Relaxed structures: I-42d CuGaSe2(110) on Pnma CaSnO3(100)

2 cells of CuGaSe2(110) on 2 of CaSnO3(100), with [1-10] along [010]; the film is strained by −0.2% and −0.3% in the plane and +0.3% along its normal. The learned potential PET-MAD placed the film on the substrate, for up to three pairs of terminations. DFT then relaxed up to 6 Å on each side of the interface, with the rest of the substrate held and the rest of the film rigid, and the same atoms of each slab alone.

The interface (28 Ca, 24 Cu, 24 Ga, 84 O, 48 Se and 28 Sn atoms), relaxed in r2SCAN+rVV10:
236
Lattice="0 7.8854 0 -11.0202 0 0 0 0 56" pbc="T T F"
O -7.197 0.141 6.548
O -1.687 0.141 6.548
O -7.197 3.803 6.548
O -1.687 3.803 6.548
O -10.355 1.971 7.207
O -4.845 1.971 7.207
Ca -8.035 5.915 7.184
Ca -2.525 5.915 7.184
Sn -5.547 0.09 7.592
Sn -0.037 0.09 7.592
Ca -8.148 1.973 7.568
Ca -2.638 1.973 7.568
Sn -5.547 3.852 7.592
Sn -0.037 3.852 7.592
O -5.771 5.913 7.634
O -0.261 5.913 7.634
O -9.29 4.329 8.536
O -3.78 4.329 8.536
O -9.291 7.498 8.537
O -3.781 7.498 8.537
O -6.488 0.382 9.349
O -0.978 0.382 9.349
O -6.489 3.558 9.346
O -0.979 3.558 9.346
Ca -10.921 5.914 10.036
Ca -5.41 5.914 10.036
O -8.825 1.971 10.059
O -3.315 1.971 10.059
Sn -8.258 0.019 10.307
Sn -2.748 0.019 10.307
Sn -8.259 3.922 10.308
Sn -2.749 3.922 10.308
O -7.711 5.913 10.472
O -2.201 5.913 10.472
Ca -5.553 1.971 10.702
Ca -0.043 1.971 10.702
O -9.905 4.371 11.478
O -4.395 4.371 11.478
O -9.905 7.458 11.478
O -4.395 7.458 11.478
O -7.179 0.425 12.032
O -1.668 0.425 12.032
O -7.179 3.517 12.032
O -1.668 3.517 12.032
Ca -8.342 5.914 12.867
Ca -2.832 5.914 12.867
O -10.45 1.971 12.955
O -4.94 1.971 12.955
Sn -5.51 0 13.173
Sn 0 0 13.173
Sn -5.51 3.943 13.173
Sn 0 3.943 13.173
O -6.08 5.914 13.39
O -0.57 5.914 13.39
Ca -8.188 1.971 13.479
Ca -2.678 1.971 13.479
O -9.352 4.368 14.314
O -3.842 4.368 14.314
O -9.352 7.46 14.314
O -3.842 7.46 14.314
O -6.597 0.425 14.873
O -1.087 0.425 14.873
O -6.597 3.517 14.873
O -1.087 3.517 14.873
Ca -10.943 5.914 15.708
Ca -5.433 5.914 15.708
O -8.835 1.971 15.797
O -3.325 1.971 15.797
Sn -8.265 0 16.014
Sn -2.755 0 16.014
Sn -8.265 3.943 16.014
Sn -2.755 3.943 16.014
O -7.695 5.914 16.232
O -2.185 5.914 16.232
Ca -5.588 1.971 16.32
Ca -0.077 1.971 16.32
O -9.934 4.368 17.155
O -4.423 4.368 17.155
O -9.934 7.46 17.155
O -4.423 7.46 17.155
O -7.179 0.425 17.714
O -1.668 0.425 17.714
O -7.179 3.517 17.714
O -1.668 3.517 17.714
Ca -8.342 5.914 18.55
Ca -2.832 5.914 18.55
O -10.45 1.971 18.638
O -4.94 1.971 18.638
Sn -5.51 0 18.856
Sn 0 0 18.856
Sn -5.51 3.943 18.856
Sn 0 3.943 18.856
O -6.08 5.914 19.073
O -0.57 5.914 19.073
Ca -8.188 1.971 19.162
Ca -2.678 1.971 19.162
O -9.352 4.368 19.997
O -3.842 4.368 19.997
O -9.352 7.46 19.997
O -3.842 7.46 19.997
O -6.616 0.402 20.565
O -1.101 0.396 20.567
O -6.614 3.54 20.567
O -1.106 3.543 20.562
Ca -10.985 5.923 21.365
Ca -5.485 5.916 21.384
O -8.757 1.962 21.464
O -3.243 1.982 21.466
Sn -8.29 3.959 21.717
Sn -2.75 3.961 21.726
Sn -8.266 7.867 21.732
Sn -2.776 7.875 21.716
Ca -10.999 1.983 21.831
Ca -5.495 1.958 21.853
O -7.759 5.91 21.95
O -2.242 5.92 21.984
O -10.087 4.252 22.641
O -4.571 7.613 22.644
O -4.511 4.261 22.675
O -10.021 7.532 22.695
O -1.862 0.416 23.537
O -7.378 3.528 23.538
O -7.404 0.349 23.634
O -1.891 3.605 23.639
O -10.588 1.972 24.113
O -5.136 1.98 24.187
Sn -0.059 0.01 24.34
Sn -5.573 3.963 24.323
O -6.07 5.891 24.266
Sn -0.027 3.977 24.393
O -0.558 5.948 24.404
Sn -5.546 7.838 24.401
Ca -2.834 5.907 24.537
Ca -8.354 5.936 24.567
Ca -2.983 1.918 24.992
Ca -8.473 2.027 24.988
O -3.921 7.696 25.549
O -9.432 4.128 25.55
O -4.135 4.113 25.743
O -9.624 7.741 25.752
Se -0.981 1.875 27.142
Cu -5.234 7.819 27.143
Se -6.442 2.062 27.226
Cu -10.711 3.896 27.152
Se -6.71 5.949 27.261
Se -1.079 5.886 27.311
Ga -5.108 4.216 27.37
Ga -10.594 7.805 27.38
Cu -2.336 1.916 29.127
Se -3.792 0.01 29.174
Ga -7.867 1.999 29.217
Se -9.301 3.952 29.179
Se -3.698 3.904 29.272
Cu -7.882 5.865 29.305
Ga -2.375 5.933 29.314
Se -9.205 7.86 29.312
Cu -10.652 0.041 31.222
Ga -5.122 0.014 31.199
Se -6.512 2 31.226
Se -1.026 1.968 31.169
Ga -10.636 3.936 31.203
Cu -5.115 3.933 31.206
Se -6.482 5.89 31.224
Se -0.973 5.951 31.272
Se -9.265 0.018 33.177
Cu -7.881 1.975 33.194
Ga -2.368 1.977 33.194
Se -9.263 3.933 33.208
Se -3.755 3.961 33.177
Ga -7.878 5.92 33.194
Cu -2.37 5.918 33.194
Se -3.753 7.875 33.208
Ga -10.633 0.005 35.177
Cu -5.126 0.006 35.174
Se -6.509 1.962 35.162
Se -1 1.989 35.193
Cu -10.636 3.948 35.174
Ga -5.123 3.948 35.177
Se -6.51 5.932 35.193
Se -0.999 5.904 35.162
Se -3.755 0.018 37.143
Se -9.265 3.961 37.143
Ga -7.878 1.977 37.16
Cu -2.371 1.975 37.161
Se -3.753 3.933 37.174
Cu -7.881 5.918 37.161
Ga -2.368 5.92 37.16
Se -9.263 7.875 37.174
Cu -10.636 0.006 39.14
Ga -5.123 0.005 39.143
Se -0.999 1.962 39.128
Ga -10.633 3.948 39.143
Cu -5.126 3.948 39.14
Se -6.509 5.904 39.128
Se -6.51 1.989 39.16
Se -1 5.932 39.16
Se -9.265 0.018 41.11
Cu -7.881 1.975 41.127
Ga -2.368 1.977 41.127
Se -9.263 3.933 41.141
Se -3.755 3.961 41.11
Ga -7.878 5.92 41.127
Cu -2.371 5.918 41.127
Se -3.753 7.875 41.141
Ga -10.633 0.005 43.11
Cu -5.126 0.006 43.107
Se -6.509 1.962 43.095
Se -1 1.989 43.126
Cu -10.636 3.948 43.107
Ga -5.123 3.948 43.11
Se -6.51 5.932 43.126
Se -0.999 5.904 43.095
Se -9.245 0.007 45.117
Se -3.775 0.017 45.072
Ga -7.865 2.005 45.093
Cu -2.373 1.966 45.105
Se -3.735 3.95 45.117
Se -9.285 3.96 45.072
Cu -7.884 5.909 45.105
Ga -2.355 5.947 45.093
Se -6.454 2.034 47.049
Se -0.944 5.977 47.049
Se -0.959 1.878 47.051
Ga -10.693 3.917 47.066
Se -6.469 5.821 47.051
Ga -5.183 7.86 47.066
Cu -4.849 3.919 47.266
Cu -10.359 7.862 47.266
Cu -8.313 1.899 48.466
Ga -2.852 2.11 48.491
Cu -2.803 5.841 48.466
Ga -8.363 6.053 48.491
Se -3.862 0.017 49.065
Se -9.372 3.959 49.065
Se -9.329 0.039 49.416
Se -3.819 3.981 49.416

The strained slab of I-42d CuGaSe2(110) alone (24 Cu, 24 Ga and 48 Se atoms), relaxed in r2SCAN+rVV10:
96
Lattice="0 7.8854 0 -11.0202 0 0 0 0 35.84" pbc="T T F"
Se -1.083 2.027 6.66
Se -6.593 5.97 6.661
Se -6.622 2 6.996
Se -1.112 5.942 6.996
Ga -0.115 0.154 7.587
Cu -0.073 3.883 7.598
Ga -5.625 4.097 7.586
Cu -5.584 7.826 7.598
Cu -2.134 1.951 8.794
Cu -7.644 5.894 8.794
Se -3.727 0.078 9.022
Ga -7.953 1.959 8.997
Se -3.732 3.856 9.026
Se -9.237 4.021 9.022
Ga -2.443 5.902 8.997
Se -9.243 7.799 9.026
Se -1.006 1.992 10.949
Se -6.516 5.935 10.949
Cu -10.664 0.01 10.966
Ga -5.141 0.05 10.987
Se -6.556 2.01 11
Ga -10.651 3.993 10.987
Cu -5.154 3.953 10.966
Se -1.046 5.953 11
Se -9.287 0.037 12.946
Se -3.777 3.979 12.946
Se -3.775 0.008 12.977
Cu -7.903 1.993 12.964
Ga -2.39 1.995 12.963
Se -9.285 3.951 12.977
Ga -7.9 5.938 12.963
Cu -2.393 5.936 12.964
Ga -10.655 0.023 14.946
Cu -5.148 0.024 14.943
Se -6.531 1.98 14.931
Cu -10.658 3.966 14.943
Ga -5.145 3.966 14.946
Se -1.021 5.922 14.931
Se -1.022 2.008 14.963
Se -6.532 5.95 14.963
Se -9.285 0.008 16.944
Se -3.777 0.037 16.913
Ga -7.9 1.995 16.93
Cu -2.393 1.993 16.93
Se -9.287 3.979 16.913
Se -3.775 3.951 16.944
Cu -7.903 5.936 16.93
Ga -2.39 5.938 16.93
Cu -10.658 0.024 18.91
Ga -5.145 0.023 18.913
Se -6.532 2.008 18.929
Se -1.021 1.98 18.898
Ga -10.655 3.966 18.913
Cu -5.148 3.966 18.91
Se -6.531 5.922 18.898
Se -1.022 5.95 18.929
Se -9.287 0.037 20.879
Se -3.775 0.008 20.91
Cu -7.903 1.993 20.897
Ga -2.39 1.995 20.896
Se -9.285 3.951 20.91
Se -3.777 3.979 20.879
Ga -7.9 5.938 20.896
Cu -2.393 5.936 20.897
Ga -10.655 0.023 22.879
Cu -5.148 0.024 22.876
Se -6.531 1.98 22.864
Se -1.022 2.008 22.895
Cu -10.658 3.966 22.876
Ga -5.145 3.966 22.879
Se -1.021 5.922 22.864
Se -6.532 5.95 22.895
Se -3.797 0.035 24.841
Se -9.307 3.978 24.841
Se -9.267 0.025 24.886
Ga -7.887 2.023 24.863
Cu -2.396 1.985 24.874
Se -3.757 3.968 24.886
Cu -7.906 5.927 24.874
Ga -2.377 5.966 24.863
Se -0.981 1.896 26.821
Se -6.476 2.052 26.819
Ga -10.715 3.936 26.836
Se -6.491 5.839 26.821
Se -0.966 5.995 26.819
Ga -5.205 7.878 26.836
Cu -4.871 3.937 27.035
Cu -10.381 7.88 27.035
Cu -8.335 1.917 28.235
Cu -2.825 5.86 28.235
Ga -2.874 2.128 28.261
Ga -8.385 6.071 28.261
Se -3.884 0.035 28.835
Se -9.394 3.977 28.835
Se -9.351 0.057 29.186
Se -3.841 4 29.186
